Relaxed crystal structures

Zr3Al (Pm-3m), relaxed in PBEsol:
{"group": "Pm-3m", "cell": {"a": 4.329}, "sites": [["Zr", "3c", 0, 0.5, 0.5], ["Al", "1a", 0, 0, 0]]}

Zr3Sn (Pm-3m), relaxed in PBEsol:
{"group": "Pm-3m", "cell": {"a": 4.413}, "sites": [["Zr", "3c", 0, 0.5, 0.5], ["Sn", "1a", 0, 0, 0]]}

Zr3Pb (Cmcm), relaxed in r2SCAN:
{"group": "Cmcm", "cell": {"a": 6.768, "b": 10.367, "c": 5.232}, "sites": [["Zr", "4c", 0, 0.8712, 0.25], ["Zr", "8g", 0.2286, 0.5956, 0.25], ["Pb", "4c", 0, 0.3302, 0.25]]}

Zr3Pb (Cmcm), relaxed in PBEsol:
{"group": "Cmcm", "cell": {"a": 6.63, "b": 10.284, "c": 5.191}, "sites": [["Zr", "4c", 0, 0.8692, 0.25], ["Zr", "8g", 0.2311, 0.5958, 0.25], ["Pb", "4c", 0, 0.3318, 0.25]]}

Zr3Sn (Pm-3n), relaxed in PBEsol:
{"group": "Pm-3n", "cell": {"a": 5.565}, "sites": [["Zr", "6c", 0.25, 0, 0.5], ["Sn", "2a", 0, 0, 0]]}
